Relaxed crystal structures

YPd2Sn (Fm-3m), relaxed in r2SCAN+rVV10:
{"group": "Fm-3m", "cell": {"a": 6.722}, "sites": [["Y", "4a", 0, 0, 0], ["Pd", "8c", 0.25, 0.25, 0.25], ["Sn", "4b", 0.5, 0.5, 0.5]]}

YPd2Pb (Fm-3m), relaxed in r2SCAN+rVV10:
{"group": "Fm-3m", "cell": {"a": 6.807}, "sites": [["Y", "4a", 0, 0, 0], ["Pd", "8c", 0.25, 0.25, 0.25], ["Pb", "4b", 0.5, 0.5, 0.5]]}

YbPd2Pb (Fm-3m), relaxed in r2SCAN+rVV10:
{"group": "Fm-3m", "cell": {"a": 6.775}, "sites": [["Yb", "4a", 0, 0, 0], ["Pd", "8c", 0.25, 0.25, 0.25], ["Pb", "4b", 0.5, 0.5, 0.5]]}

YbPd2Pb (Fm-3m), relaxed in LDA:
{"group": "Fm-3m", "cell": {"a": 6.677}, "sites": [["Yb", "4a", 0, 0, 0], ["Pd", "8c", 0.25, 0.25, 0.25], ["Pb", "4b", 0.5, 0.5, 0.5]]}

YPt2Pb (P63/mmc), relaxed in r2SCAN+rVV10:
{"group": "P6_3/mmc", "cell": {"a": 4.614, "c": 9.003}, "sites": [["Y", "2c", "1/3", "2/3", 0.25], ["Pt", "4f", "1/3", "2/3", 0.5935], ["Pb", "2a", 0, 0, 0]]}

AcPd2Pb (Fm-3m), relaxed in r2SCAN+rVV10:
{"group": "Fm-3m", "cell": {"a": 7.187}, "sites": [["Ac", "4a", 0, 0, 0], ["Pd", "8c", 0.25, 0.25, 0.25], ["Pb", "4b", 0.5, 0.5, 0.5]]}

AcPd2Pb (Pmma), relaxed in r2SCAN+rVV10:
{"group": "Pmma", "cell": {"a": 5.901, "b": 4.404, "c": 7.399}, "sites": [["Ac", "2f", 0.25, 0.5, 0.7479], ["Pd", "2a", 0, 0, 0], ["Pd", "2f", 0.25, 0.5, 0.152], ["Pb", "2e", 0.25, 0, 0.3652]]}

AcPt2Pb (Pmma), relaxed in r2SCAN+rVV10:
{"group": "Pmma", "cell": {"a": 5.915, "b": 4.303, "c": 7.597}, "sites": [["Ac", "2f", 0.25, 0.5, 0.7547], ["Pt", "2a", 0, 0, 0], ["Pt", "2f", 0.25, 0.5, 0.1538], ["Pb", "2e", 0.25, 0, 0.3735]]}

LaPd2Pb (Pmma), relaxed in r2SCAN+rVV10:
{"group": "Pmma", "cell": {"a": 5.754, "b": 4.349, "c": 7.266}, "sites": [["La", "2f", 0.25, 0.5, 0.7509], ["Pd", "2a", 0, 0, 0], ["Pd", "2f", 0.25, 0.5, 0.1548], ["Pb", "2e", 0.25, 0, 0.3757]]}

LaPd2Ge (Pnma), relaxed in r2SCAN+rVV10:
{"group": "Pnma", "cell": {"a": 7.745, "b": 6.942, "c": 5.834}, "sites": [["La", "4c", 0.0342, 0.25, 0.1543], ["Pd", "8d", 0.1745, 0.0517, 0.5884], ["Ge", "4c", 0.3757, 0.25, 0.8435]]}

AcPt2Sn (Pmma), relaxed in r2SCAN+rVV10:
{"group": "Pmma", "cell": {"a": 5.908, "b": 4.378, "c": 7.265}, "sites": [["Ac", "2f", 0.25, 0.5, 0.7391], ["Pt", "2a", 0, 0, 0], ["Pt", "2f", 0.25, 0.5, 0.1586], ["Sn", "2e", 0.25, 0, 0.3551]]}

AcPt2Pb (Imma), relaxed in r2SCAN+rVV10:
{"group": "Imma", "cell": {"a": 4.4, "b": 5.61, "c": 16.095}, "sites": [["Ac", "4e", 0, 0.25, 0.6313], ["Pt", "4a", 0, 0, 0], ["Pt", "4e", 0, 0.25, 0.4429], ["Pb", "4e", 0, 0.25, 0.171]]}

YbPt2Pb (Pmma), relaxed in r2SCAN+rVV10:
{"group": "Pmma", "cell": {"a": 5.655, "b": 4.173, "c": 7.252}, "sites": [["Yb", "2f", 0.25, 0.5, 0.7641], ["Pt", "2a", 0, 0, 0], ["Pt", "2f", 0.25, 0.5, 0.1581], ["Pb", "2e", 0.25, 0, 0.3925]]}
